Relaxed structures: amorphous Ti52Si48 oxide

A learned potential made each cell by melting and quenching, and DFT then relaxed it at 0 K.

A cell of the glass, with its volume free (O66Si16Ti17), relaxed in r2SCAN+rVV10:
99
Lattice="10.7581 0 0 0 10.7581 0 0 0 10.7581" pbc="T T T"
Ti 9.979 10.138 0.014
O 9.74 3.766 0.065
O 1.733 3.003 0.237
O 4.158 8.565 0.212
Si 5.756 8.766 0.364
Ti 2.724 9.538 0.738
O 2.989 0.524 0.843
O 4.496 2.995 0.793
O 7.232 4.023 0.849
O 0.695 6.53 0.772
O 5.923 10.296 0.944
Ti 2.933 2.259 1.342
O 6.427 7.631 1.283
O 10.188 10.292 1.803
O 2.879 5.726 2.059
Si 1.257 5.928 2.175
O 7.839 0.542 2.356
Si 6.821 4.39 2.389
O 2.32 9.11 2.43
O 10.136 2.058 2.502
O 0.458 4.574 2.535
Si 6.357 10.637 2.497
O 5.212 4.584 2.582
Si 9.406 0.619 2.742
O 2.01 2.505 2.92
O 7.504 5.757 2.903
O 5.497 1.119 3.112
Si 4.095 5.592 3.149
Ti 6.846 7.47 3.062
Si 0.494 3.067 3.165
O 8.56 8.256 3.214
O 7.285 3.136 3.3
O 1.023 7.033 3.361
O 6.117 9.309 3.383
O 4.904 6.953 3.512
Si 1.819 8.389 3.781
Si 6.374 2.076 4.114
O 9.476 0.084 4.267
O 3.304 5.044 4.475
Ti 9.395 8.911 4.592
O 0.678 9.265 4.621
O 0.085 3.156 4.723
O 3.034 8.21 4.794
O 5.27 2.985 4.893
O 7.239 1.228 5.175
O 6.68 7.326 5.21
Ti 4.826 8.125 5.27
O 9.673 7.153 5.552
O 8.269 9.347 5.938
Si 2.863 4.828 5.994
O 4.971 9.674 6.099
Ti 8.564 0.423 6.241
Si 0.979 9.915 6.204
O 2.372 10.653 6.197
O 2.076 3.461 6.361
O 7.816 4.954 6.4
Ti 7.887 6.76 6.41
Si 5.063 2.975 6.469
Ti 0.071 3.306 6.522
O 10.462 0.05 6.628
O 1.984 6.076 6.552
O 9.052 2.587 6.764
O 4.337 4.475 6.818
O 4.389 7.053 6.758
O 4.116 1.753 6.884
O 10.449 4.957 6.956
Ti 0.018 6.78 7.039
O 1.006 8.444 6.968
O 6.426 2.98 7.286
Si 7.912 3.609 7.333
Ti 3.928 10.529 7.403
Ti 2.746 7.429 7.836
O 7.791 0.46 7.87
O 9.143 7.26 7.91
O 6.753 6.778 8.045
Ti 2.613 2.257 8.063
Ti 5.112 5.818 8.216
O 0.712 2.782 8.323
O 3.261 9.005 8.258
O 2.581 0.682 8.673
O 5.225 10.663 8.701
O 8.19 3.904 8.885
O 0.931 6.872 8.899
O 3.782 3.088 9.12
O 3.683 6.392 9.066
Ti 6.798 0.373 9.39
Ti 8.028 7.459 9.402
O 5.656 4.637 9.516
O 6.692 8.747 9.778
O 6.276 2.052 9.884
Ti 0.225 2.644 10.104
Si 5.114 3.176 10.06
O 0.044 0.894 10.208
O 9.694 8.197 10.234
Si 0.462 7.538 10.298
Si 8.299 4.38 10.434
O 8.251 6.01 10.365
O 8.357 10.617 10.441
O 1.198 8.99 10.572

A cell of the glass, with its volume free (O66Si16Ti17), relaxed in r2SCAN+rVV10:
99
Lattice="10.9743 0 0 0 10.9743 0 0 0 10.9743" pbc="T T T"
Si 1.645 1.631 0.012
Ti 6.448 8.037 0.217
Si 4.685 1.257 0.39
O 8.166 8.608 0.43
Ti 1.344 9.188 0.411
O 2.717 5.028 0.518
O 1.435 7.386 0.646
O 6.37 6.254 0.689
Si 9.578 7.816 0.724
O 10.46 9.171 0.839
O 10.912 4.44 1.119
Si 2.406 6.349 1.422
Ti 8.605 10.753 1.458
O 1.236 1.83 1.562
O 5.712 8.846 1.648
Ti 10.429 2.805 1.714
O 3.764 7.159 1.691
O 1.715 10.07 1.945
O 4.554 1.521 1.976
O 10.042 0.774 2.073
O 7.294 0.883 2.056
O 9.512 6.936 2.101
O 8.77 3.324 2.401
O 6.033 3.946 2.559
Si 4.722 8.043 2.632
O 8.545 9.559 2.844
Ti 7.167 2.512 2.861
O 1.768 5.964 2.854
Ti 0.803 0.24 2.966
Ti 3.581 2.002 3.517
O 2.785 3.586 3.532
O 5.605 6.997 3.501
Ti 6.304 5.358 3.647
O 3.954 9.066 3.619
O 0.001 3.094 3.688
Si 9.445 6.559 3.668
O 2.204 0.94 3.923
Ti 1.394 4.689 4.047
O 8.155 5.548 3.958
O 10.811 10.174 4.133
O 10.513 5.454 4.19
Si 9.34 9.486 4.242
Ti 9.347 3.749 4.388
O 7.749 2.689 4.53
O 9.462 7.88 4.595
O 4.862 1.996 4.857
O 5.669 4.783 5.195
Si 4.056 8.996 5.239
O 8.428 10.205 5.368
O 2.029 5.312 5.623
O 5.613 9.224 5.645
O 3.404 7.594 5.662
O 3.199 10.19 5.912
O 9.528 3.602 6.178
Si 5.161 1.859 6.442
Ti 6.99 10.067 6.439
Si 2.814 6.397 6.573
O 6.584 6.947 6.647
O 6.287 0.745 6.76
Ti 5.86 5.317 6.891
O 3.75 1.467 7.2
O 5.53 3.215 7.31
O 4.11 5.732 7.287
Si 3.163 10.93 7.337
O 7.763 5.017 7.515
Si 8.824 3.792 7.643
O 1.741 7.028 7.634
O 9.878 7.087 7.748
Ti 7.984 7.258 7.79
O 7.696 9.049 7.78
O 1.653 0.006 7.874
O 8.138 2.462 8.318
O 4.162 10.183 8.357
O 10.13 0.389 8.527
O 10.001 4.208 8.676
Ti 0.33 7.145 8.779
Si 0.505 10.614 8.929
Ti 4.964 3.358 9.121
O 3.314 3.997 9.166
O 0.488 9.015 9.298
O 5.867 4.871 9.39
O 7.431 6.888 9.503
Ti 9.032 1.445 9.581
O 0.96 5.467 9.61
O 5.32 8.415 9.825
Si 4.373 9.71 9.886
Si 2.085 4.43 10.118
O 1.279 3.009 10.218
Si 7.002 5.549 10.339
O 0.899 0.278 10.421
Ti 10.067 4.698 10.442
O 5.541 2.382 10.536
O 10.002 6.767 10.505
O 2.95 9.395 10.539
O 8.264 0.255 10.607
O 3.2 1.406 10.714
O 8.249 4.642 10.727
O 5.181 10.804 10.799
O 9.807 2.54 10.867

A cell of the glass, with its volume free (O66Si16Ti17), relaxed in r2SCAN+rVV10:
99
Lattice="10.9835 0 0 0 10.9835 0 0 0 10.9835" pbc="T T T"
O 3.214 7.131 0.102
O 2.464 1.707 0.341
O 0.435 6.475 0.346
O 9.23 7.875 0.347
O 2.418 10.055 0.314
Ti 7.856 2.493 0.537
O 9.678 3.186 0.499
O 3.07 4.469 0.491
O 0.225 0.416 0.848
Ti 10.752 4.705 0.929
O 8.526 0.879 0.99
Si 1.831 0.42 1.063
Si 3.551 5.87 1.116
O 5.175 5.885 1.074
O 7.35 9.099 1.131
O 4.638 9.147 1.489
O 9.287 5.412 1.749
Si 9.866 0.398 1.755
O 1.433 8.287 1.821
Si 8.756 8.612 1.767
O 7.309 3.257 2.044
O 9.667 9.85 2.248
O 0.682 4.422 2.466
O 2.129 0.483 2.65
O 2.927 6.164 2.564
O 10.109 1.393 3.02
Si 2.129 7.509 3.046
O 8.669 7.602 3.02
Si 8.76 6 3.151
Ti 4.69 9.241 3.299
Si 7.074 3.75 3.562
O 7.361 5.351 3.611
O 3.18 8.422 3.853
O 4.314 10.889 3.939
O 5.539 3.555 3.983
Si 2.891 0.713 4.053
O 1.004 6.941 4.061
Ti 0.5 4.921 4.241
O 6.083 8.508 4.217
O 3.255 2.285 4.345
O 9.824 5.588 4.33
O 8.144 2.945 4.508
Ti 9.76 2.11 4.604
Si 4.573 2.909 5.095
O 0.17 3.241 5.064
O 8.141 9.846 5.119
O 10.649 9.093 5.197
O 1.966 0.146 5.265
Si 6.907 8.886 5.557
O 9.886 0.713 5.705
O 5.377 1.691 5.792
Ti 0.396 7.56 5.789
Si 9.562 10.114 5.848
O 1.257 5.314 5.939
O 4.166 4.035 6.196
O 7.49 7.586 6.355
O 5.961 9.705 6.577
O 1.7 8.249 6.799
Si 1.992 0.454 6.885
Ti 1.035 3.709 6.947
O 10.043 6.905 6.854
Ti 5.254 0.346 6.971
O 1.746 2.048 7.021
O 3.517 0.11 7.36
Si 8.52 6.936 7.403
O 9.449 9.804 7.43
O 3.505 6.685 7.638
O 10.52 3.635 7.842
Ti 3.858 4.926 7.775
O 7.96 5.437 7.79
O 0.922 10.673 7.822
Si 2.37 7.707 8.181
O 6.088 1.055 8.398
O 2.32 4.236 8.4
O 8.67 7.622 8.896
Ti 10.385 10.404 8.885
O 1.157 7.003 9.033
O 5.015 5.132 9.171
O 10.289 1.213 9.314
Si 8.223 4.924 9.31
O 2.973 8.769 9.268
O 4.043 2.454 9.353
O 8.195 3.317 9.52
Ti 10.2 2.946 9.562
Si 5.268 1.465 9.738
O 9.762 5.3 9.773
O 8.582 10.17 9.803
Ti 10.441 7.066 9.917
O 5.8 8.204 10.024
O 0.132 9.013 10.032
Ti 2.597 3.199 10.3
Ti 7.759 8.764 10.304
O 4.8 10.962 10.302
O 0.773 3.614 10.376
O 7.317 5.73 10.393
Ti 5.642 6.318 10.362
Ti 4.301 9.334 10.686
O 6.204 2.106 10.859
Ti 1.648 8.293 10.974

A cell of the glass, with its volume free (O66Si16Ti17), relaxed in r2SCAN+rVV10:
99
Lattice="10.8849 0 0 0 10.8849 0 0 0 10.8849" pbc="T T T"
Ti 5.175 10.757 0.014
O 2.711 7.476 0.152
O 6.103 9.22 0.283
Ti 10.288 9.166 0.318
Si 2.186 5.968 0.403
O 7.893 5.205 0.466
O 0.764 1.203 0.617
Si 8.507 3.683 0.76
O 3.439 5.028 0.822
O 1.113 9.468 0.759
O 6.321 1.024 0.897
Si 8.603 6.538 1.03
O 10.073 3.957 1.132
Ti 3.472 3.269 1.178
O 1.04 5.878 1.543
O 4.118 10.596 1.475
O 4.848 7.383 1.743
O 7.486 7.486 1.738
Si 6.106 8.38 1.655
O 7.694 3.032 1.983
Si 6.403 2.053 2.15
O 4.99 2.859 2.096
O 9.431 9.261 2.06
Si 1.051 1.549 2.168
O 2.014 2.887 2.169
Si 10.699 5.063 2.175
O 9.492 6.17 2.332
O 10.498 1.73 2.879
O 1.833 0.411 3.017
O 6.435 9.186 3.052
Ti 3.377 10.346 3.112
Si 4.12 7.133 3.181
Ti 8.428 8.616 3.361
O 2.918 6.091 3.49
O 3.474 8.576 3.521
O 0.067 4.409 3.598
O 6.661 1.424 3.664
O 5.295 6.418 4.028
O 4.545 0.067 4.296
O 9.751 7.806 4.533
Ti 10.349 1.513 4.662
O 6.567 4.04 4.686
O 7.628 6.527 4.685
O 8.111 9.775 4.769
Ti 6.119 10.186 4.883
Si 6.288 5.618 4.981
O 10.67 10.667 5.024
Si 2.653 5.967 5.098
Ti 7.033 2.368 5.229
O 8.759 2.24 5.273
O 0.608 2.599 5.441
Ti 0.244 4.448 5.405
O 1.078 6.074 5.37
Si 9.028 6.674 5.496
O 3.089 4.446 5.557
O 9.513 5.176 5.864
O 3.377 7.146 5.946
O 5.534 8.958 5.944
Ti 9.877 9.407 5.991
O 6.352 0.783 6.296
O 5.806 5.615 6.504
O 0.521 8.683 6.662
O 8.853 7.585 6.82
Si 2.845 3.886 7.095
Ti 4.025 8.397 7.09
O 3.486 10.228 7.1
O 3.161 2.32 7.288
O 1.225 4.246 7.287
O 9.392 10.322 7.483
O 7.088 2.715 7.602
Si 6.466 1.215 7.909
O 3.685 4.867 8.065
Si 0.832 7.987 8.067
Ti 3.328 0.689 8.214
Ti 5.297 5.738 8.238
O 10.85 6.624 8.203
O 4.958 7.546 8.37
O 2.424 8.091 8.368
O 7.339 5.997 8.498
Ti 8.868 6.922 8.628
O 7.367 0.237 8.814
O 5.116 1.114 8.821
Ti 0.304 4.644 8.882
Si 8.629 10.123 8.9
O 1.652 0.628 9.04
Ti 7.553 4.034 8.966
O 9.372 4.865 8.962
O 8.181 8.573 9.029
O 0.402 8.801 9.441
O 0.484 2.954 9.543
O 5.875 4.377 9.451
O 3.665 10.157 9.844
O 1.507 5.415 9.95
Si 1.416 1.793 10.146
Ti 2.23 9.006 10.212
O 8.185 2.905 10.275
O 9.442 10.471 10.275
O 2.947 2.325 10.564
O 9.491 7.314 10.809
